Relaxed point defects in Ga7AlO12 (P-1)

Each is one defect in a periodic cell, named by the atoms that it adds and removes. Nearby atoms may have rearranged, and its site needn't be the most stable one. Unless it was free, the lattice is the bulk crystal's, which may come from another functional.

One interstitial Ar atom (Al6ArGa42O72), loosely relaxed in r2SCAN:
121
Lattice="-5.3663 1.8145 7.8772 -6.663 5.2165 -7.8956 -10.4101 -6.9908 -0.017" pbc="T T T"
O -16.18 -2.43 -6.852
Al -12.52 0.023 -6.25
Ga -10.748 2.573 -6.265
O -13.669 1.685 -6.189
Ar -8.282 3.269 -6.228
O -14.122 -0.829 -5.734
Ga -17.311 -1.749 -5.561
Ga -15.383 0.838 -5.648
O -9.529 1.791 -4.983
O -11.724 3.373 -4.97
O -16.791 -0.172 -4.843
O -12.115 0.579 -4.497
Ga -13.979 -2.065 -4.343
Ga -5.598 2.261 -4.299
Ga -13.087 2.244 -4.238
O -6.849 3.924 -4.15
Ga -10.439 0.403 -3.718
O -7.302 1.322 -3.736
O -14.764 1.365 -3.748
Ga -18.022 0.362 -3.587
O -12.382 -2.317 -3.495
Ga -8.616 2.868 -3.471
O -9.459 4.608 -3.48
O -15.173 -1.499 -3.061
O -7.624 -1.517 -2.912
O -9.933 1.816 -2.602
Ga -14.617 0.104 -2.372
O -5.279 2.737 -2.432
O -12.771 2.781 -2.401
Ga -16.615 -2.548 -2.326
Ga -9.162 -2.501 -2.303
Ga -7.077 0.117 -2.293
O -17.913 -0.902 -2.219
O -10.412 -0.878 -2.21
O -10.877 -3.392 -1.769
Ga -14.041 -4.458 -1.669
Al -12.034 -1.79 -1.723
O -7.916 3.567 -1.721
Al -9.101 5.167 -1.691
O -20.476 -0.214 -1.592
O -12.994 -0.172 -1.575
O -5.445 -0.197 -1.525
Ga -11.191 2.519 -1.535
O -13.467 -2.822 -1.053
O -15.786 0.7 -1.085
O -8.209 0.665 -0.963
O -10.483 4.143 -1.013
O -5.969 -2.824 -0.941
O -13.116 5.177 -0.694
O -16.267 -2.023 -0.495
Ga -10.709 -4.605 -0.368
O -8.834 -2.029 -0.43
Ga -2.218 -0.25 -0.374
Ga -15.268 2.32 -0.408
Ga -17.231 -0.346 -0.343
Ga -9.763 -0.308 -0.345
Ga -7.775 2.324 -0.324
O -18.48 1.334 -0.221
O -3.477 1.349 -0.213
O -11.026 1.341 -0.113
O -18.928 -1.299 0.119
O -11.469 -1.261 0.133
O -3.91 -1.352 0.22
Ga -20.156 0.417 0.226
Ga -14.625 -2.314 0.277
Ga -7.191 -2.268 0.327
Ga -12.705 0.356 0.281
Ga -5.162 0.378 0.298
Ga -11.579 4.758 0.289
O -9.096 -4.939 0.435
O -6.122 2.066 0.43
O -13.676 2.065 0.476
O -16.522 2.798 0.849
O -11.884 -4.007 0.915
O -14.154 -0.692 0.984
O -6.622 -0.668 1.03
O -8.964 2.877 0.963
O -1.804 0.47 1.442
O -16.96 0.203 1.501
O -9.454 0.235 1.525
Al -13.265 -5.045 1.606
Ga -11.292 -2.413 1.584
Ga -8.362 4.509 1.579
O -14.468 -3.524 1.687
Al -10.392 1.866 1.652
O -11.558 3.462 1.691
O -4.454 0.949 2.122
O -12.007 0.931 2.191
Ga -15.367 -0.213 2.288
Ga -7.819 -0.076 2.295
Ga -5.78 2.576 2.263
O -17.131 -2.706 2.35
O -9.666 -2.686 2.39
Ga -13.356 2.378 2.36
O -19.908 -1.87 2.868
O -12.432 -1.862 2.917
O -7.261 1.543 2.964
O -14.635 1.206 3.118
O -12.937 -4.619 3.416
O -10.053 2.358 3.426
Ga -4.364 -0.253 3.533
Ga -13.873 -2.938 3.635
Ga -11.883 -0.261 3.62
O -15.137 -1.372 3.722
O -7.675 -1.285 3.722
O -15.571 -3.881 4.1
Ga -16.836 -2.228 4.231
Ga -9.362 -2.186 4.241
Ga -8.445 2.099 4.257
O -10.273 -0.498 4.462
O -5.578 0.336 4.748
O -7.887 3.725 4.909
O -10.795 -3.241 4.981
O -13.567 -2.411 5.488
Ga -7.002 -0.704 5.53
Ga -5.023 1.894 5.533
O -8.308 0.916 5.696
O -8.721 -1.598 6.162
Al -9.906 -0.02 6.241
Ga -11.931 -2.626 6.287
O -16.58 -4.376 6.744

One interstitial Ar atom (Al6ArGa42O72, charge +2), loosely relaxed in r2SCAN:
121
Lattice="-5.3663 1.8145 7.8772 -6.663 5.2165 -7.8956 -10.4101 -6.9908 -0.017" pbc="T T T"
O -5.871 4.503 -6.789
Al -12.507 -0.017 -6.24
O -13.601 1.682 -6.214
Ar -9.011 2.554 -5.873
O -14.152 -0.854 -5.729
Ga -15.422 0.743 -5.605
Ga -17.335 -1.922 -5.421
O -8.857 5.037 -5.217
O -11.612 3.256 -4.959
O -16.861 -0.265 -4.864
O -12.172 0.513 -4.468
Ga -14.003 -2.087 -4.324
Ga -13.051 2.21 -4.178
Ga -5.571 2.199 -4.243
O -6.841 3.759 -4.066
O -14.768 1.311 -3.76
O -7.379 1.277 -3.764
Ga -18.078 0.273 -3.586
Ga -10.574 0.255 -3.628
O -12.403 -2.359 -3.493
Ga -8.457 2.911 -3.273
O -9.544 4.47 -3.195
O -15.203 -1.519 -3.045
O -9.985 1.851 -2.92
Ga -9.199 -2.576 -2.353
O -12.74 2.727 -2.36
O -5.278 2.698 -2.388
Ga -14.65 0.087 -2.342
Ga -7.153 0.059 -2.338
Ga -16.579 -2.574 -2.231
O -17.929 -0.957 -2.182
O -10.449 -0.945 -2.222
O -10.899 -3.47 -1.796
Ga -14.018 -4.473 -1.685
Al -12.068 -1.864 -1.72
O -15.406 3.574 -1.729
O -12.995 -0.226 -1.616
O -5.509 -0.219 -1.62
Ga -11.088 2.53 -1.595
O -7.876 3.523 -1.571
Al -9.138 5.163 -1.551
O -20.488 -0.217 -1.534
O -13.483 -2.845 -1.029
O -8.298 0.648 -1.033
O -15.775 0.712 -1.034
O -5.991 -2.853 -0.866
O -10.519 4.111 -0.858
O -8.961 -2.069 -0.5
Ga -2.285 -0.36 -0.47
O -13.314 5.011 -0.503
Ga -10.712 -4.688 -0.396
O -16.262 -2.009 -0.439
Ga -17.237 -0.338 -0.316
Ga -9.807 -0.34 -0.337
O -3.48 1.321 -0.251
Ga -15.246 2.34 -0.334
O -18.477 1.309 -0.19
O -10.969 1.302 -0.175
Ga -7.795 2.229 -0.246
O -11.481 -1.314 0.127
O -4.022 -1.296 0.081
O -18.945 -1.3 0.181
Ga -12.692 0.309 0.198
Ga -5.166 0.387 0.199
Ga -7.418 -2.386 0.282
Ga -14.624 -2.305 0.311
Ga -20.202 0.384 0.278
O -9.084 -4.94 0.433
O -6.142 1.988 0.444
Ga -11.722 4.692 0.373
O -13.614 1.996 0.46
O -11.886 -4.104 0.901
O -16.484 2.826 0.948
O -6.57 -0.867 1.003
O -14.116 -0.689 1.011
O -8.962 2.832 1.018
Ga -4.963 -2.456 1.18
O -1.873 0.383 1.316
O -16.946 0.195 1.533
O -9.367 0.175 1.504
Al -13.335 -5.041 1.579
Ga -11.288 -2.504 1.565
Ga -8.376 4.48 1.607
O -14.493 -3.55 1.68
Al -10.327 1.787 1.658
O -11.616 3.41 1.758
O -4.494 0.908 2.102
O -11.911 0.815 2.169
Ga -7.745 -0.176 2.305
Ga -15.311 -0.12 2.28
Ga -13.127 2.248 2.316
Ga -5.777 2.515 2.279
O -17.144 -2.778 2.354
O -9.643 -2.746 2.369
O -19.931 -1.899 2.892
O -12.431 -1.937 2.884
O -14.741 1.509 2.959
O -7.226 1.453 2.968
O -12.971 -4.636 3.393
O -10.05 2.304 3.431
Ga -4.242 -0.328 3.514
Ga -13.875 -2.966 3.626
Ga -11.878 -0.367 3.613
O -7.642 -1.363 3.742
O -15.133 -1.332 3.686
O -15.57 -3.888 4.116
Ga -16.845 -2.252 4.197
Ga -8.418 2.064 4.222
Ga -9.349 -2.274 4.256
O -10.286 -0.587 4.454
O -5.514 0.236 4.795
O -13.079 0.274 4.848
O -7.875 3.677 4.903
O -10.809 -3.319 4.966
O -13.543 -2.422 5.478
Ga -5.009 1.847 5.512
Ga -6.977 -0.772 5.57
O -8.3 0.857 5.644
Al -9.927 -0.029 6.162
Ga -11.912 -2.693 6.29
O -16.578 -4.5 6.781

One interstitial Ar atom (Al6ArGa42O72, charge +4), relaxed in r2SCAN:
121
Lattice="-5.3663 1.8145 7.8772 -6.663 5.2165 -7.8956 -10.4101 -6.9908 -0.017" pbc="T T T"
Al -12.482 0.023 -6.308
Ga -10.493 2.654 -6.29
O -13.6 1.644 -6.133
O -14.091 -0.857 -5.732
Ga -15.361 0.702 -5.684
Ga -17.344 -1.885 -5.581
O -8.863 2.399 -5.513
O -11.628 3.278 -4.988
O -16.793 -0.291 -4.856
O -11.965 0.398 -4.512
Ga -13.923 -2.109 -4.355
Ga -12.84 2.004 -4.238
Ga -5.547 2.208 -4.249
O -6.8 3.841 -4.201
O -7.256 1.272 -3.774
O -14.643 1.327 -3.722
Ga -8.525 2.976 -3.71
Ga -18.065 0.214 -3.626
Ga -10.366 0.186 -3.613
O -12.313 -2.331 -3.481
O -9.484 4.658 -3.499
O -15.117 -1.545 -3.072
O -9.943 1.859 -2.972
O -7.649 -1.562 -2.921
O -12.733 2.809 -2.489
Ga -16.562 -2.55 -2.353
O -5.272 2.709 -2.381
Ga -14.579 0.028 -2.343
Ga -7.023 0.092 -2.344
O -17.876 -0.955 -2.218
Ga -9.114 -2.596 -2.132
O -10.358 -0.952 -2.15
Ga -13.578 4.492 -2.085
O -7.931 3.614 -1.866
O -10.847 -3.452 -1.731
Al -12.018 -1.857 -1.673
Ga -11.071 2.521 -1.678
Al -9.123 5.164 -1.725
Ga -14.02 -4.477 -1.63
O -20.434 -0.204 -1.61
O -12.939 -0.215 -1.589
O -5.41 -0.166 -1.509
O -15.77 0.676 -1.108
O -13.435 -2.843 -1.009
O -8.204 0.689 -1.002
O -10.509 4.137 -1.017
O -5.949 -2.835 -0.948
Ga -7.776 2.436 -0.55
O -16.221 -2.045 -0.488
Ga -17.243 -0.386 -0.405
Ga -15.291 2.309 -0.437
Ga -10.708 -4.695 -0.328
O -8.767 -2.028 -0.339
Ga -9.765 -0.342 -0.332
O -13.296 4.98 -0.331
Ga -2.187 -0.334 -0.216
O -18.451 1.324 -0.199
O -10.96 1.35 -0.241
O -3.443 1.337 -0.157
O -18.92 -1.347 0.102
O -11.445 -1.291 0.176
O -3.882 -1.336 0.198
Ga -20.132 0.358 0.227
Ga -12.668 0.425 0.189
Ga -14.579 -2.283 0.313
Ga -5.074 0.377 0.303
O -13.633 2.109 0.299
Ga -11.592 4.707 0.35
O -9.049 -4.981 0.397
Ga -7.111 -2.264 0.415
O -6.292 1.969 0.509
O -8.84 2.807 0.945
O -16.416 2.85 0.901
O -11.849 -4.1 0.983
O -6.546 -0.625 1.002
O -11.14 6.337 1.017
O -14.077 -0.671 1.125
O -17.011 0.191 1.431
Ga -7.656 0.788 1.44
O -9.411 0.291 1.468
Al -13.257 -5.121 1.643
Ga -11.262 -2.464 1.622
O -1.909 0.241 1.578
Al -10.399 1.857 1.621
Ga -8.297 4.488 1.581
O -14.441 -3.534 1.695
O -11.49 3.444 1.699
O -12.061 0.977 2.051
Ga -13.248 2.615 2.14
O -4.495 0.954 2.157
Ga -15.521 -0.233 2.261
Ga -5.695 2.67 2.319
O -17.042 -2.609 2.372
O -9.66 -2.866 2.461
O -19.856 -1.93 2.883
O -12.406 -1.887 2.984
O -14.578 1.301 2.957
O -7.146 1.62 2.992
Ga -13.021 -0.144 3.156
O -12.969 -4.675 3.427
Ar -7.701 -1.038 3.351
O -9.959 2.311 3.401
Ga -4.421 -0.278 3.555
Ga -13.827 -3 3.705
O -14.97 -1.266 3.714
O -10.395 -0.868 3.7
O -15.55 -3.826 4.167
Ga -9.425 -2.633 4.349
Ga -16.821 -2.241 4.29
Ga -8.362 2.063 4.292
O -10.611 0.073 4.532
O -5.6 0.291 4.874
O -10.925 -3.382 5.022
O -7.853 3.69 4.968
O -13.589 -2.462 5.543
Ga -4.996 1.899 5.561
O -8.271 0.805 5.693
O -8.796 -1.653 5.981
Ga -11.972 -2.654 6.345
Al -9.884 0.019 6.38
O -16.576 -4.501 6.831

One interstitial Ar atom (Al6ArGa42O72, charge +1, atomic moments summing to 1 μB), loosely relaxed in r2SCAN:
121
Lattice="-5.3663 1.8145 7.8772 -6.663 5.2165 -7.8956 -10.4101 -6.9908 -0.017" pbc="T T T"
O -11.147 1.086 -6.928
O -16.15 -2.343 -6.746
Ga -10.525 2.692 -6.28
Al -12.516 0.066 -6.217
O -13.689 1.682 -6.16
O -14.107 -0.824 -5.721
Ga -15.412 0.807 -5.612
Ga -17.43 -1.833 -5.527
O -8.925 2.362 -5.416
O -11.639 3.346 -5
O -16.851 -0.228 -4.863
O -9.397 -0.367 -4.73
O -12.16 0.579 -4.45
Ga -14.011 -2.082 -4.347
Ga -5.599 2.23 -4.252
Ga -13.081 2.278 -4.289
O -6.873 3.872 -4.166
O -7.292 1.305 -3.693
O -14.769 1.367 -3.742
Ga -18.045 0.329 -3.582
Ga -8.567 2.96 -3.611
O -12.417 -2.318 -3.47
Ga -10.61 0.289 -3.539
O -9.472 4.674 -3.459
O -15.202 -1.523 -3.062
O -7.685 -1.515 -2.963
O -10.017 1.908 -2.892
O -12.749 2.892 -2.463
Ga -14.62 0.081 -2.395
O -5.289 2.738 -2.41
Ga -16.638 -2.557 -2.309
Ga -9.17 -2.532 -2.288
Ga -7.125 0.089 -2.275
O -17.939 -0.921 -2.2
O -10.463 -0.906 -2.129
O -10.899 -3.388 -1.751
Ga -14.045 -4.463 -1.664
Al -12.084 -1.844 -1.681
O -7.953 3.559 -1.749
Al -9.119 5.179 -1.691
O -13.017 -0.21 -1.561
Ga -11.142 2.553 -1.615
O -20.507 -0.199 -1.533
O -5.472 -0.223 -1.534
O -15.88 0.594 -1.159
O -11.28 -6.119 -1.136
O -13.493 -2.847 -0.997
O -5.99 -2.847 -0.963
O -8.325 0.698 -1.024
O -10.492 4.157 -0.988
O -12.872 5.56 -0.702
O -16.314 -2.068 -0.464
O -8.818 -2.031 -0.434
Ga -15.558 2.198 -0.429
Ga -7.808 2.33 -0.354
Ga -10.69 -4.583 -0.349
Ga -17.271 -0.396 -0.306
Ga -9.78 -0.352 -0.302
Ga -2.269 -0.204 -0.319
O -3.501 1.343 -0.198
O -18.458 1.362 -0.206
O -11.107 1.378 -0.16
Ar -13.56 3.648 -0.007
O -3.863 -1.349 0.149
O -18.958 -1.298 0.159
O -11.481 -1.305 0.181
Ga -14.691 -2.367 0.321
Ga -7.179 -2.31 0.338
Ga -12.717 0.261 0.305
Ga -5.202 0.381 0.278
Ga -20.138 0.467 0.262
O -9.074 -4.898 0.438
O -6.169 2.053 0.421
Ga -11.394 4.854 0.417
O -14.05 1.607 0.655
O -8.995 2.875 0.948
O -11.893 -4.11 0.966
O -6.648 -0.677 1.002
O -14.118 -0.819 1.086
O -9.498 0.247 1.511
O -1.954 0.245 1.542
O -16.912 0.265 1.49
Al -13.303 -5.11 1.648
Ga -11.341 -2.488 1.627
Al -10.422 1.88 1.64
Ga -8.365 4.481 1.6
O -14.489 -3.571 1.718
O -11.573 3.5 1.728
O -4.511 0.934 2.106
Ga -7.848 -0.063 2.247
O -12.044 0.957 2.191
Ga -15.3 -0.088 2.291
Ga -5.808 2.558 2.27
O -17.136 -2.713 2.352
O -9.692 -2.714 2.401
Ga -13.338 2.463 2.44
O -19.925 -1.896 2.876
O -7.293 1.537 2.948
O -12.437 -1.887 2.962
O -12.976 -4.652 3.439
O -10.064 2.338 3.421
Ga -4.353 -0.253 3.519
Ga -13.907 -2.944 3.633
Ga -11.887 -0.26 3.609
O -15.15 -1.298 3.728
O -7.69 -1.284 3.664
O -15.604 -3.853 4.116
Ga -16.846 -2.206 4.216
Ga -9.388 -2.21 4.245
Ga -8.459 2.098 4.251
O -10.28 -0.495 4.438
O -5.577 0.398 4.703
O -7.911 3.726 4.898
O -10.835 -3.265 4.97
Ga -7.013 -0.613 5.37
O -13.617 -2.439 5.497
Ga -5.043 1.929 5.574
O -8.288 0.875 5.678
O -8.795 -1.675 6.122
Al -9.925 -0.051 6.223
Ga -11.973 -2.644 6.264

One interstitial Ar atom (Al6ArGa42O72, charge +3, atomic moments summing to 0.9 μB), loosely relaxed in r2SCAN:
121
Lattice="-5.3663 1.8145 7.8772 -6.663 5.2165 -7.8956 -10.4101 -6.9908 -0.017" pbc="T T T"
O -5.844 4.494 -6.836
Al -12.503 -0.023 -6.23
O -13.606 1.683 -6.21
Ar -9.044 2.473 -5.879
O -14.154 -0.856 -5.726
Ga -15.409 0.755 -5.603
Ga -17.18 -1.937 -5.413
O -8.876 4.828 -5.369
O -11.625 3.244 -4.961
O -16.866 -0.261 -4.865
O -12.173 0.511 -4.462
Ga -13.986 -2.083 -4.317
Ga -13.062 2.202 -4.174
Ga -5.555 2.184 -4.238
O -6.845 3.767 -4.074
O -14.775 1.309 -3.758
O -7.364 1.281 -3.77
Ga -18.071 0.289 -3.574
Ga -10.568 0.264 -3.633
O -12.398 -2.36 -3.482
Ga -8.445 2.903 -3.29
O -9.517 4.56 -3.29
O -15.211 -1.518 -3.056
O -9.996 1.894 -2.955
Ga -9.197 -2.572 -2.357
O -12.753 2.725 -2.355
O -5.278 2.697 -2.385
Ga -14.653 0.086 -2.34
Ga -7.147 0.057 -2.338
Ga -16.57 -2.571 -2.22
O -17.919 -0.954 -2.188
O -10.449 -0.929 -2.221
O -10.897 -3.464 -1.79
Ga -14.018 -4.477 -1.672
Al -12.067 -1.862 -1.713
O -15.411 3.578 -1.717
O -13.001 -0.231 -1.612
O -5.503 -0.213 -1.611
Ga -11.105 2.509 -1.597
O -7.897 3.544 -1.597
Al -9.119 5.186 -1.563
O -20.477 -0.203 -1.549
O -8.305 0.667 -1.055
O -13.485 -2.851 -1.017
O -15.778 0.707 -1.032
O -10.52 4.123 -0.931
O -5.985 -2.843 -0.844
O -8.965 -2.067 -0.504
Ga -2.296 -0.347 -0.5
O -13.321 5.032 -0.478
Ga -10.7 -4.67 -0.392
O -16.267 -2.013 -0.431
Ga -17.229 -0.338 -0.304
Ga -9.804 -0.339 -0.347
Ga -7.797 2.244 -0.26
Ga -15.249 2.331 -0.329
O -18.469 1.313 -0.187
O -10.969 1.301 -0.18
O -3.457 1.314 -0.22
O -11.481 -1.318 0.129
O -4.005 -1.279 0.099
O -18.943 -1.297 0.172
Ga -12.693 0.304 0.202
Ga -5.177 0.384 0.205
Ga -7.434 -2.384 0.29
Ga -14.624 -2.292 0.315
Ga -20.178 0.397 0.26
Ga -11.709 4.674 0.347
O -9.08 -4.938 0.44
O -6.142 1.995 0.437
O -13.611 1.992 0.458
O -11.89 -4.122 0.911
O -6.568 -0.867 1.007
O -14.113 -0.686 1.023
O -16.49 2.822 0.95
O -8.972 2.849 0.998
Ga -4.98 -2.459 1.168
O -1.835 0.416 1.439
O -16.947 0.188 1.543
O -9.358 0.183 1.487
Al -13.372 -4.993 1.579
Ga -11.289 -2.506 1.565
Ga -8.385 4.49 1.607
O -14.51 -3.535 1.693
Al -10.321 1.787 1.65
O -11.605 3.41 1.743
O -4.49 0.911 2.114
O -11.9 0.804 2.164
Ga -7.754 -0.18 2.307
Ga -15.311 -0.123 2.291
Ga -13.115 2.233 2.312
Ga -5.798 2.531 2.274
O -17.161 -2.775 2.368
O -9.643 -2.746 2.367
O -12.433 -1.961 2.894
O -19.945 -1.884 2.889
O -7.219 1.447 2.967
O -14.731 1.505 2.965
O -12.973 -4.684 3.394
O -10.04 2.302 3.423
Ga -4.356 -0.325 3.524
Ga -13.875 -2.98 3.645
Ga -11.884 -0.379 3.61
O -7.647 -1.362 3.747
O -15.135 -1.34 3.693
O -15.572 -3.895 4.124
Ga -16.847 -2.251 4.206
Ga -8.41 2.064 4.217
Ga -9.352 -2.269 4.254
O -10.293 -0.59 4.46
O -5.547 0.243 4.836
O -13.075 0.274 4.848
O -7.873 3.67 4.92
O -10.808 -3.311 4.971
O -13.538 -2.424 5.487
Ga -5.013 1.856 5.532
Ga -7.004 -0.783 5.591
O -8.305 0.856 5.641
Al -9.931 -0.026 6.165
Ga -11.904 -2.682 6.299
O -16.574 -4.498 6.819
